Relaxed structures from a DFT study of an O vacancy near the interface of Hf0.5Zr0.5O2/SiO2 on Si(001)

They can include metastable forms and reference structures, such as a clean host or a free molecule. Learned potentials proposed many of the starting structures, and made any amorphous part.

A periodic cell (H4Hf17O129Si122Zr16, net moment 2 μB), relaxed in r2SCAN:
288
Lattice="10.8885 0 0 0 10.8885 0 1.0861 -0.355 38.0228" pbc="T T T"
O 2.856 2.683 0.151
O 8.285 8.043 0.201
Si 4.002 3.839 0.316
Si 9.408 9.22 0.288
Si 1.591 1.69 0.429
Si 1.939 6.974 0.372
Si 4.059 9.305 0.401
Si 7.468 1.771 0.509
Si 7.178 6.894 0.511
Si 9.167 3.529 0.586
Si 0.206 8.104 1.547
Si 2.81 -0.009 1.605
Si 5.656 2.745 1.646
Si 8.422 -0.012 1.69
Si 2.974 5.418 1.74
Si 5.599 8.133 1.732
Si 0.078 2.713 1.849
Si 8.297 5.322 1.807
Si 4.255 1.329 2.963
Si 9.761 6.746 3.004
Si 1.506 9.484 2.997
Si 6.996 9.526 3.034
Si 1.522 4.104 3.084
Si 4.306 6.759 3.13
Si 9.743 1.246 3.177
Si 6.907 4.051 3.164
Si 5.605 -0.018 4.381
Si 2.908 2.687 4.371
Si 8.329 2.658 4.444
Si 2.888 8.149 4.391
Si 8.376 8.125 4.362
Si 0.189 5.446 4.451
Si 5.62 5.422 4.529
Si 0.225 10.793 4.481
Si 1.582 1.325 5.782
Si 6.962 1.313 5.783
Si 4.232 4.032 5.798
Si 9.711 4.046 5.781
Si 1.55 6.8 5.788
Si 7.034 6.793 5.8
Si 4.264 9.501 5.766
Si 9.713 9.452 5.791
Si 8.347 -0.048 7.115
Si 5.621 2.685 7.138
Si 11.089 2.686 7.133
Si 2.897 5.426 7.135
Si 5.646 8.15 7.138
Si 2.931 -0.023 7.16
Si 8.373 5.41 7.164
Si 11.076 8.117 7.164
Si 4.3 1.337 8.526
Si 9.705 1.317 8.476
Si 6.985 4.04 8.499
Si 1.55 4.071 8.496
Si 4.282 6.765 8.492
Si 9.73 6.765 8.54
Si 1.556 9.486 8.501
Si 7.015 9.503 8.508
Si 11.048 -0.06 9.832
Si 2.947 2.745 9.843
Si 5.684 -0.015 9.873
Si 8.341 2.667 9.852
Si 5.64 5.407 9.864
Si 11.09 5.403 9.889
Si 2.942 8.139 9.857
Si 8.36 8.137 9.884
Si 1.556 1.338 11.079
Si 9.679 4.041 11.201
Si 1.581 6.782 11.223
Si 6.983 6.773 11.229
Si 4.347 9.492 11.203
Si 7.024 1.32 11.29
Si 4.313 4.067 11.279
Si 9.703 9.498 11.273
Si 2.963 0.044 12.408
Si 11.061 2.617 12.442
Si 8.337 5.42 12.582
Si 2.967 5.482 12.613
Si 5.68 8.143 12.639
Si 11.111 8.138 12.586
Si 8.332 -0.073 12.702
Si 5.68 2.695 12.662
Si 1.534 4.004 13.716
Si 1.672 9.568 13.763
Si 4.284 1.273 13.929
Si 9.791 1.284 13.941
Si 9.734 6.776 13.934
Si 7.018 4.081 14.043
Si 4.261 6.88 14.063
Si 7.009 9.444 14.16
Si 2.639 2.484 15.068
Si 10.945 5.15 15.076
Si 0.569 0.15 15.184
Si 8.739 2.931 15.202
Si 3.298 8.744 15.231
Si 5.107 10.37 15.243
Si 5.862 5.728 15.33
Si 8.252 7.812 15.467
O 1.576 1.365 15.612
O 9.854 4.051 15.685
O 7.072 6.731 15.779
H 0.853 5.789 16.146
O 3.09 3.292 16.403
O 8.199 2.153 16.533
H 5.378 -0.081 16.643
O 11.229 10.228 16.594
O 5.126 5.367 16.736
O 2.531 8.645 16.706
O 8.939 8.081 16.943
Si 1.321 9.341 17.56
Si 2.607 3.351 17.949
O 6.493 3.511 17.906
Si 7.883 2.687 18.03
O 1.084 3.956 18.034
O 10.037 5.892 17.968
Si 5.331 4.611 18.143
Si 9.82 7.486 18.184
O 11.271 8.199 18.211
O 9.246 3.455 18.51
O 2.661 1.867 18.559
O 3.842 4.167 18.645
Si 10.526 4.478 18.619
O 1.986 10.231 18.735
O 7.495 1.472 18.992
O 5.965 5.545 19.3
Si 2.084 0.743 19.552
O 9.07 7.752 19.62
O 0.581 1.239 19.938
O 6.67 10.077 20.047
O 10.794 4.741 20.183
Si 7.553 0.541 20.301
O 9.145 0.235 20.504
Si 6.424 5.222 20.821
O 2.968 0.613 20.892
Si 10.409 1.014 21.112
O 7.882 4.581 21.089
Si 9.303 8.036 21.205
Hf 6.021 8.827 21.41
O 5.343 4.185 21.485
O 6.437 6.711 21.479
O 10.498 8.987 21.537
O 7.098 1.247 21.668
O 3.311 5.77 21.711
O 4.146 8.252 21.736
Zr 9.792 4.467 21.804
O 10.064 2.411 21.928
O 7.965 8.6 22.039
O 9.464 6.627 22.067
O 2.894 3.174 22.227
O 1.597 7.677 22.241
Si 3.952 4.387 22.254
O 11.064 0.295 22.419
Si 3.094 7.218 22.382
O 5.343 10.356 22.617
Hf 3.25 1.083 22.794
O 11.387 4.735 23.161
Zr 0.764 9.251 23.161
Zr 7.697 6.715 23.306
O 2.658 10.01 23.382
Hf 6.563 0.91 23.554
O 4.924 2.008 23.555
O 1.679 1.789 23.826
O 6.529 5.136 23.803
O 3.907 4.64 23.908
O 8.94 4.886 23.906
Hf 10.493 1.55 24.027
O 8.45 1.963 24.036
O 5.955 7.733 23.955
O 3.461 7.267 24.053
Hf 1.945 3.799 24.234
Zr 4.503 9.306 24.262
Zr 10.566 6.031 24.678
O 11.563 7.879 24.744
O 8.875 7.452 24.783
Zr 7.572 3.64 24.926
O 6.404 10.178 24.875
O 10.606 10.631 24.853
Hf 5.106 6.048 24.962
O 3.889 0.362 25.265
O 11.068 3.064 25.346
O 1.518 5.504 25.429
O 6.532 1.761 25.572
O 5.716 4.163 25.881
Zr 4.623 2.356 26.148
O 2.729 3.089 26.071
Hf 2.192 7.332 26.092
O 3.742 8.739 26.111
O 6.736 6.491 26.343
O 9.997 5.998 26.594
O 3.862 6.062 26.575
Zr 6.89 -0.096 26.746
O 8.139 3.774 26.804
Hf 8.532 7.441 26.799
O 8.551 9.573 26.838
Hf 10.53 10.406 26.899
O 1.52 0.755 26.977
O 1.318 9.118 27.007
Zr 3.13 10.461 27.037
O 10 1.457 27.155
Hf 0.979 2.69 27.25
O 4.76 0.871 27.585
Zr 6.583 4.876 27.751
O 4.919 3.484 28.136
O 1.9 6.78 28.094
O 7.362 1.254 28.199
O 10.118 7.85 28.172
O 10.483 3.936 28.275
Hf 8.894 2.571 28.411
Zr 3.395 5.413 28.484
O 8.182 6.111 28.462
O 2.27 3.755 28.658
Hf 10.096 5.861 28.871
O 5.352 6.102 28.881
O 2.965 9.615 29.007
O 10.604 10.281 28.958
Zr 0.941 8.53 29.117
O 7.287 3.642 29.343
O 0.859 1.763 29.405
Zr 5.712 1.868 29.413
O 5.765 -0.117 29.948
O 3.721 1.402 30.157
O 9.253 1.99 30.335
O 11.231 6.934 30.288
Hf 2.236 2.706 30.397
O 3.445 5.771 30.535
O 6.97 7.887 30.525
Hf 4.06 10.221 30.526
Zr 10.761 0.467 30.695
O 9.422 4.83 30.806
Hf 5.446 6.631 30.766
O 11.739 9.455 31.029
O 5.675 2.906 31.335
O 4.489 8.342 31.256
Zr 7.813 3.249 31.369
O 1.021 4.096 31.404
O 1.638 1.205 31.876
O 6.736 5.338 31.937
Si 7.551 8.466 31.906
Si 10.494 4.658 31.986
O 9.082 8.053 32.049
O 3.338 3.613 32.119
Hf 11.021 8.006 32.245
O 7.276 10.028 32.202
O 9.691 0.111 32.358
Zr 2.373 5.439 32.417
O 2.247 7.48 32.532
Si 4.692 2.891 32.617
O 3.252 10.096 32.617
O 7.631 1.761 32.673
O 11.078 5.95 32.769
Si 8.192 0.275 32.929
Si 2.687 0.684 33.016
O 4.152 1.418 33.019
O 9.89 3.588 33.084
O 4.71 6.271 33.051
O 6.636 7.738 33.117
Si 6.367 6.117 33.322
Hf 3.851 8.229 33.27
O 5.307 3.596 33.96
O 11.043 8.803 34.063
O 2.419 5.331 34.394
O 8.016 0.055 34.548
O 2 0.727 34.457
O 7.232 5.667 34.592
Si 10.029 3.401 34.741
O 11.534 2.856 35.143
O 3.307 7.718 35.09
O 8.83 2.446 35.211
O 9.183 7.421 35.33
O 9.664 4.853 35.356
O 6.16 1.738 35.523
Si 1.964 1.932 35.549
O 3.442 2.628 35.457
Si 5.052 2.942 35.462
Si 2.343 6.468 35.547
Si 10.656 8.148 35.468
Si 7.741 1.285 35.561
Si 8.511 5.976 35.588
O 11.719 6.975 35.804
O 5.383 3.889 36.749
O 10.721 9.212 36.716
O 1.864 1.237 37.008
O 2.751 5.83 36.986
O 8.078 0.829 37.069
O 7.869 5.899 37.072
H 5.78 9.512 37.2
H 10.742 3.616 37.287
O 4.071 7.8 37.962

A periodic cell (H4Hf17O129Si122Zr16, charge +2), relaxed in r2SCAN:
288
Lattice="10.8885 0 0 0 10.8885 0 1.0861 -0.355 38.0228" pbc="T T T"
O 2.859 2.714 0.1
O 8.298 8.068 0.162
Si 4.002 3.87 0.314
Si 9.412 9.252 0.305
Si 1.597 1.728 0.433
Si 1.94 7.004 0.402
Si 4.058 9.325 0.385
Si 7.467 1.798 0.522
Si 7.185 6.936 0.528
Si 9.167 3.553 0.58
Si 2.815 0.019 1.586
Si 5.655 2.776 1.641
Si 0.208 8.136 1.558
Si 8.423 0.016 1.694
Si 2.982 5.441 1.747
Si 5.6 8.171 1.729
Si 0.083 2.748 1.845
Si 8.307 5.352 1.798
Si 4.255 1.355 2.951
Si 9.764 6.772 3.003
Si 1.516 9.518 2.989
Si 6.998 9.554 3.034
Si 1.526 4.132 3.084
Si 4.317 6.787 3.126
Si 9.752 1.275 3.169
Si 6.914 4.081 3.152
Si 5.607 0.012 4.371
Si 2.911 2.709 4.36
Si 8.334 2.686 4.429
Si 0.194 5.475 4.446
Si 2.895 8.177 4.378
Si 8.379 8.15 4.355
Si 5.63 5.447 4.519
Si 0.233 10.822 4.47
Si 1.589 1.349 5.77
Si 6.969 1.342 5.764
Si 4.239 4.054 5.78
Si 9.715 4.07 5.766
Si 1.558 6.83 5.772
Si 7.041 6.817 5.79
Si 4.269 9.527 5.751
Si 9.722 9.478 5.774
Si 2.936 -0.001 7.144
Si 8.354 -0.021 7.09
Si 0.205 2.71 7.112
Si 5.627 2.708 7.119
Si 8.38 5.433 7.148
Si 2.906 5.453 7.111
Si 11.083 8.144 7.145
Si 5.65 8.175 7.119
Si 9.711 1.341 8.452
Si 4.309 1.355 8.503
Si 1.56 4.097 8.463
Si 6.988 4.063 8.476
Si 4.288 6.789 8.471
Si 9.739 6.79 8.516
Si 1.564 9.507 8.483
Si 7.025 9.527 8.476
Si 5.693 -0.005 9.844
Si 11.053 -0.039 9.805
Si 8.342 2.688 9.823
Si 2.957 2.771 9.805
Si 5.646 5.431 9.839
Si 2.948 8.158 9.838
Si 11.105 5.428 9.853
Si 8.366 8.164 9.851
Si 1.569 1.362 11.034
Si 4.315 4.09 11.245
Si 9.689 4.072 11.151
Si 1.588 6.797 11.201
Si 6.99 6.806 11.194
Si 4.365 9.499 11.181
Si 9.708 9.517 11.241
Si 7.027 1.333 11.254
Si 2.984 0.071 12.355
Si 11.065 2.643 12.38
Si 8.362 5.463 12.526
Si 5.682 2.711 12.613
Si 2.974 5.495 12.591
Si 5.687 8.142 12.635
Si 11.113 8.157 12.553
Si 8.332 -0.061 12.666
Si 1.527 4.017 13.671
Si 1.694 9.587 13.694
Si 4.292 1.294 13.89
Si 9.797 1.313 13.87
Si 7.041 4.11 13.948
Si 9.739 6.805 13.919
Si 4.27 6.862 14.071
Si 7.018 9.462 14.141
Si 2.623 2.484 15.008
Si 10.948 5.165 15.039
Si 0.567 0.167 15.087
Si 8.746 2.972 15.108
Si 3.314 8.767 15.17
Si 5.114 10.394 15.205
Si 5.898 5.687 15.302
Si 8.238 7.821 15.458
O 1.576 1.359 15.593
O 9.855 4.068 15.664
O 7.057 6.74 15.771
H 0.843 5.792 16.13
O 3.078 3.332 16.333
O 8.135 2.207 16.421
O 11.15 10.185 16.458
H 5.361 -0.066 16.614
O 5.298 5.172 16.735
O 2.539 8.697 16.654
O 8.884 8.052 16.979
Si 1.254 9.326 17.422
Si 2.596 3.357 17.865
Si 7.928 2.58 17.963
O 1.087 3.978 18.009
O 10.009 5.852 17.999
O 6.456 3.245 18.129
Si 9.833 7.45 18.146
O 11.286 8.132 18.092
Si 5.371 4.447 18.154
O 2.579 1.852 18.427
O 9.238 3.416 18.463
O 3.843 4.104 18.624
Si 10.514 4.427 18.577
O 1.765 10.249 18.648
O 7.845 1.233 18.83
O 5.999 5.398 19.327
Si 1.96 0.758 19.402
O 9.216 7.724 19.664
O 11.416 1.37 19.954
O 6.841 9.998 19.972
Si 7.708 0.466 20.216
O 10.758 4.596 20.179
O 9.234 0.138 20.725
O 2.89 0.538 20.697
Si 6.386 5.072 20.855
Si 10.491 1.002 21.204
Si 9.403 7.937 21.248
Hf 6.128 8.654 21.191
O 7.868 4.547 21.259
O 7.136 1.342 21.457
O 5.305 4.036 21.527
O 6.327 6.564 21.52
Zr 9.832 4.391 21.827
O 3.4 5.76 21.768
O 10.461 8.979 21.767
O 4.257 8.275 21.956
O 7.973 8.373 21.971
O 9.591 6.53 22.121
O 10.028 2.301 22.159
O 2.727 3.221 22.223
Si 3.912 4.311 22.278
O 1.686 7.688 22.264
O 11.418 0.349 22.402
Si 3.166 7.19 22.45
Hf 2.876 1.069 22.572
O 5.856 10.028 22.564
O 4.691 1.575 22.998
Hf 6.454 0.915 23.24
O 11.382 4.688 23.224
Zr 7.698 6.569 23.238
Zr 0.861 9.24 23.231
O 2.797 10.04 23.434
O 8.935 4.781 23.924
O 6.493 5.049 23.852
O 1.678 1.85 24.028
O 3.934 4.498 23.956
O 3.494 7.187 24.12
O 6.032 7.622 24.1
Zr 4.667 9.213 24.141
Hf 10.575 1.511 24.17
Hf 1.95 3.825 24.327
O 8.443 1.589 24.424
Zr 10.57 6.027 24.662
O 8.846 7.356 24.741
O 11.578 7.874 24.781
O 10.687 10.538 24.846
Zr 7.516 3.653 24.976
Hf 5.119 6.006 25.044
O 6.319 10.352 24.951
O 6.237 2.007 25.126
O 3.806 0.702 25.477
O 11.004 3.028 25.511
O 1.516 5.537 25.452
O 3.791 8.873 26.021
Zr 7.601 0.446 26.123
O 5.721 4.224 26.052
Hf 2.261 7.363 26.106
O 2.702 3.234 26.236
Zr 4.539 2.395 26.332
O 6.734 6.486 26.43
O 9.972 5.963 26.582
O 8.54 9.554 26.62
O 3.884 6.139 26.651
Hf 8.509 7.444 26.74
O 8.104 3.75 26.847
Hf 10.531 10.177 26.93
O 1.302 0.761 26.986
O 9.529 1.141 27.034
O 1.412 9.104 27.018
Zr 3.057 10.556 26.998
Hf 1.031 2.716 27.357
O 6.998 1.391 27.802
O 4.281 1.108 27.88
Zr 6.594 4.92 27.854
O 10.165 7.965 27.995
O 1.85 6.75 28.09
O 4.863 3.633 28.31
O 10.383 3.837 28.273
Hf 8.826 2.491 28.377
O 8.246 6.12 28.5
Zr 3.416 5.436 28.562
O 2.209 3.821 28.79
Hf 10.164 5.873 28.751
O 5.39 6.165 28.936
O 2.952 9.617 29.034
O 10.631 10.278 28.967
Zr 0.997 8.527 29.139
Zr 5.572 1.85 29.388
O 11.703 1.789 29.431
O 7.277 3.48 29.413
O 5.755 -0.062 29.915
O 11.159 6.96 30.221
O 3.712 1.422 30.344
O 9.112 1.899 30.296
Hf 2.207 2.712 30.492
O 3.446 5.904 30.548
O 6.99 7.933 30.498
Hf 4.051 10.226 30.542
Zr 10.779 0.434 30.724
O 9.452 4.786 30.81
Hf 5.465 6.699 30.824
O 11.768 9.468 31.038
O 4.526 8.407 31.301
O 5.787 2.813 31.357
Zr 7.907 3.32 31.42
O 1.045 4.088 31.526
O 1.594 1.221 31.917
Si 7.574 8.501 31.886
O 3.452 3.688 32.023
Si 10.509 4.699 32.021
O 6.772 5.316 31.955
O 9.105 8.099 32.024
O 7.292 10.065 32.188
Hf 11.03 8.044 32.296
O 9.715 0.111 32.372
Zr 2.424 5.469 32.474
O 2.265 7.511 32.54
O 7.726 1.802 32.629
Si 4.739 2.893 32.609
O 3.24 10.128 32.622
O 11.091 6.003 32.763
Si 8.214 0.291 32.944
O 4.121 1.466 33.047
O 4.726 6.296 33.046
Si 2.674 0.708 33.051
O 9.789 3.664 33.084
O 6.655 7.731 33.063
Si 6.385 6.116 33.339
Hf 3.851 8.273 33.317
O 5.324 3.62 33.947
O 11.033 8.854 34.072
O 2.437 5.361 34.414
O 7.991 0.1 34.542
O 1.984 0.743 34.481
O 7.244 5.691 34.603
Si 9.994 3.435 34.77
O 11.51 2.882 35.084
O 3.307 7.736 35.103
O 8.78 2.487 35.192
O 9.181 7.46 35.308
O 3.414 2.686 35.416
O 9.667 4.897 35.361
O 6.127 1.753 35.502
Si 5.032 2.976 35.468
Si 10.648 8.19 35.491
Si 7.708 1.316 35.585
Si 1.946 1.974 35.558
Si 8.514 6.019 35.618
Si 2.338 6.494 35.59
O 11.711 7.002 35.764
O 5.381 3.928 36.731
O 10.737 9.251 36.721
O 1.845 1.295 37.008
O 2.728 5.85 37.01
O 8.069 0.856 37.07
O 7.86 5.941 37.08
H 5.772 9.515 37.168
H 10.729 3.612 37.264
O 4.07 7.815 37.943

A periodic cell (H4Hf17O129Si122Zr16, charge +1, net moment 1 μB), relaxed in r2SCAN:
288
Lattice="10.8885 0 0 0 10.8885 0 1.0861 -0.355 38.0228" pbc="T T T"
O 2.859 2.709 0.121
O 8.293 8.066 0.177
Si 4.007 3.863 0.305
Si 9.416 9.242 0.294
Si 1.597 1.719 0.434
Si 1.944 6.994 0.389
Si 4.06 9.323 0.386
Si 7.472 1.79 0.518
Si 7.184 6.925 0.518
Si 9.171 3.548 0.579
Si 2.817 0.014 1.59
Si 5.659 2.771 1.637
Si 0.211 8.127 1.55
Si 8.43 0.01 1.69
Si 2.986 5.437 1.74
Si 5.602 8.164 1.725
Si 0.084 2.743 1.846
Si 8.307 5.347 1.796
Si 4.257 1.353 2.951
Si 9.764 6.77 2.999
Si 1.514 9.513 2.987
Si 6.999 9.552 3.028
Si 1.528 4.131 3.08
Si 4.316 6.785 3.123
Si 9.751 1.272 3.17
Si 6.913 4.078 3.15
Si 5.609 0.011 4.368
Si 2.912 2.71 4.359
Si 8.333 2.686 4.428
Si 0.195 5.474 4.443
Si 2.894 8.176 4.377
Si 8.379 8.15 4.352
Si 5.629 5.447 4.517
Si 0.233 10.82 4.469
Si 4.267 9.529 5.75
Si 6.966 1.343 5.764
Si 1.587 1.351 5.768
Si 4.237 4.057 5.78
Si 9.714 4.072 5.764
Si 1.555 6.831 5.772
Si 7.039 6.819 5.788
Si 9.719 9.479 5.774
Si 2.935 0.003 7.143
Si 8.352 -0.018 7.091
Si 0.203 2.714 7.112
Si 5.625 2.712 7.119
Si 8.378 5.436 7.147
Si 2.904 5.456 7.112
Si 11.081 8.147 7.145
Si 5.648 8.178 7.118
Si 9.708 1.347 8.453
Si 4.304 1.362 8.504
Si 1.556 4.102 8.464
Si 6.985 4.069 8.476
Si 4.284 6.795 8.472
Si 9.734 6.795 8.517
Si 1.56 9.513 8.482
Si 7.021 9.533 8.478
Si 5.688 0.004 9.845
Si 11.05 -0.031 9.806
Si 8.339 2.696 9.824
Si 2.951 2.778 9.809
Si 5.643 5.439 9.84
Si 2.945 8.167 9.839
Si 11.1 5.435 9.856
Si 8.361 8.172 9.853
Si 1.562 1.372 11.04
Si 4.31 4.1 11.246
Si 9.682 4.08 11.155
Si 1.583 6.808 11.201
Si 6.983 6.815 11.196
Si 4.357 9.512 11.183
Si 9.703 9.528 11.243
Si 7.022 1.342 11.256
Si 2.976 0.082 12.364
Si 11.058 2.653 12.387
Si 8.355 5.474 12.53
Si 5.676 2.722 12.616
Si 2.969 5.509 12.592
Si 5.681 8.158 12.635
Si 11.109 8.169 12.555
Si 8.326 -0.05 12.67
Si 1.52 4.033 13.672
Si 1.683 9.601 13.703
Si 4.285 1.31 13.896
Si 9.786 1.327 13.879
Si 9.732 6.819 13.918
Si 7.029 4.125 13.951
Si 4.26 6.886 14.07
Si 7.012 9.474 14.144
Si 2.617 2.507 15.016
Si 10.941 5.182 15.041
Si 0.557 0.182 15.099
Si 8.731 2.986 15.117
Si 3.302 8.787 15.184
Si 5.109 10.409 15.209
Si 5.884 5.709 15.302
Si 8.236 7.835 15.464
O 1.569 1.378 15.581
O 9.843 4.087 15.647
O 7.054 6.752 15.762
H 0.834 5.811 16.13
O 3.058 3.358 16.335
O 8.12 2.228 16.426
O 11.153 10.214 16.476
H 5.364 -0.049 16.615
O 5.257 5.208 16.719
O 2.53 8.723 16.663
O 8.888 8.072 16.972
Si 1.255 9.36 17.453
Si 2.58 3.386 17.875
Si 7.913 2.621 17.972
O 1.075 4.012 18.009
O 10.01 5.886 18.011
O 6.449 3.311 18.101
O 11.275 8.169 18.106
Si 5.353 4.501 18.153
Si 9.821 7.483 18.168
O 2.569 1.877 18.423
O 9.237 3.449 18.441
O 3.828 4.139 18.617
Si 10.507 4.46 18.604
O 1.783 10.282 18.667
O 7.803 1.282 18.836
O 5.971 5.47 19.301
Si 1.976 0.794 19.433
O 9.183 7.777 19.661
O 11.429 1.395 19.972
O 6.826 10.032 19.953
Si 7.688 0.498 20.224
O 10.747 4.614 20.197
O 9.233 0.172 20.681
O 2.929 0.591 20.709
Si 6.386 5.135 20.829
O 7.86 4.543 21.143
Si 10.478 1.027 21.209
Hf 6.114 8.739 21.231
Si 9.375 7.987 21.253
O 7.131 1.354 21.469
O 5.29 4.104 21.484
O 6.384 6.63 21.485
O 3.381 5.801 21.733
O 10.469 9 21.746
Zr 9.769 4.409 21.834
O 4.247 8.299 21.912
O 7.973 8.471 22.003
O 9.533 6.564 22.093
O 10.007 2.321 22.161
O 2.735 3.249 22.191
O 1.682 7.717 22.241
Si 3.902 4.36 22.252
O 11.384 0.359 22.405
Si 3.164 7.228 22.432
Hf 2.953 1.115 22.599
O 5.774 10.139 22.556
O 4.716 1.697 23.149
O 11.353 4.706 23.216
Zr 0.869 9.26 23.221
Hf 6.518 1.014 23.313
Zr 7.678 6.665 23.267
O 2.798 10.071 23.412
O 6.437 5.145 23.769
O 3.897 4.559 23.925
O 8.891 4.834 23.894
O 1.692 1.861 23.997
O 3.481 7.223 24.102
O 6.017 7.697 24.092
Hf 10.569 1.488 24.166
Zr 4.662 9.309 24.175
Hf 1.937 3.839 24.297
O 8.486 1.41 24.448
Zr 10.55 6.03 24.663
Zr 7.406 3.678 24.832
O 8.862 7.395 24.763
O 11.583 7.864 24.762
O 6.351 10.336 24.946
O 10.778 10.522 24.861
Hf 5.095 6.056 25.018
O 6.286 1.923 25.332
O 3.821 0.608 25.469
O 11.005 3.016 25.485
O 1.496 5.526 25.455
O 5.66 4.238 25.959
O 3.79 8.836 26.045
Zr 7.619 0.431 26.146
Hf 2.245 7.348 26.098
O 2.686 3.212 26.201
Zr 4.529 2.364 26.309
O 6.726 6.489 26.414
O 9.959 5.951 26.583
O 3.864 6.125 26.637
O 8.589 9.532 26.644
O 8.041 3.641 26.835
Hf 8.51 7.432 26.76
Hf 10.557 10.19 26.924
O 1.346 0.746 27.012
O 9.607 1.15 27.045
O 1.406 9.072 27.036
Zr 3.075 10.511 27.021
Hf 1.021 2.699 27.324
Zr 6.614 4.859 27.771
O 4.342 1.053 27.859
O 7.109 1.269 27.943
O 1.852 6.72 28.101
O 10.16 7.904 28.052
O 4.903 3.56 28.239
O 10.403 3.837 28.267
Hf 8.827 2.482 28.36
Zr 3.419 5.406 28.532
O 8.232 6.072 28.491
O 2.243 3.77 28.766
Hf 10.152 5.85 28.763
O 5.391 6.096 28.918
O 2.955 9.576 29.046
O 10.64 10.246 28.975
Zr 0.994 8.492 29.147
Zr 5.611 1.796 29.368
O 11.696 1.77 29.443
O 7.275 3.465 29.421
O 5.757 -0.114 29.947
O 3.715 1.385 30.327
O 9.127 1.9 30.321
O 11.171 6.927 30.256
Hf 2.218 2.679 30.473
O 3.449 5.854 30.542
O 6.996 7.897 30.522
Hf 4.05 10.193 30.55
Zr 10.776 0.415 30.716
O 9.451 4.77 30.83
Hf 5.473 6.645 30.789
O 11.768 9.44 31.049
O 4.527 8.356 31.291
O 5.792 2.776 31.352
Zr 7.917 3.284 31.397
O 1.055 4.066 31.509
O 1.604 1.191 31.921
Si 7.567 8.473 31.909
O 3.453 3.647 32.033
Si 10.523 4.67 32.024
O 6.777 5.302 31.95
O 9.097 8.065 32.063
O 7.291 10.039 32.207
Hf 11.031 8.005 32.281
O 9.716 0.086 32.377
Zr 2.434 5.438 32.454
O 2.271 7.478 32.543
Si 4.748 2.855 32.599
O 3.252 10.094 32.634
O 7.724 1.784 32.651
O 11.102 5.966 32.781
Si 8.218 0.273 32.945
Si 2.682 0.676 33.049
O 4.729 6.255 33.046
O 4.131 1.432 33.057
O 9.822 3.628 33.095
O 6.645 7.719 33.098
Si 6.386 6.096 33.331
Hf 3.869 8.233 33.299
O 5.332 3.586 33.943
O 11.055 8.821 34.069
O 2.446 5.329 34.411
O 1.996 0.718 34.485
O 8.006 0.075 34.551
O 7.252 5.665 34.598
Si 10.009 3.412 34.767
O 11.522 2.859 35.107
O 3.327 7.708 35.101
O 8.799 2.465 35.213
O 9.195 7.434 35.317
O 3.428 2.656 35.433
O 9.675 4.87 35.372
O 6.141 1.733 35.518
Si 5.044 2.951 35.458
Si 10.666 8.162 35.48
Si 7.722 1.295 35.582
Si 1.957 1.948 35.556
Si 8.521 5.995 35.607
Si 2.354 6.468 35.573
O 11.728 6.98 35.782
O 5.385 3.908 36.727
O 10.742 9.229 36.715
O 1.853 1.273 37.015
O 2.746 5.834 37.006
O 8.074 0.836 37.076
O 7.865 5.928 37.076
H 5.775 9.518 37.174
H 10.743 3.617 37.272
O 4.071 7.814 37.948
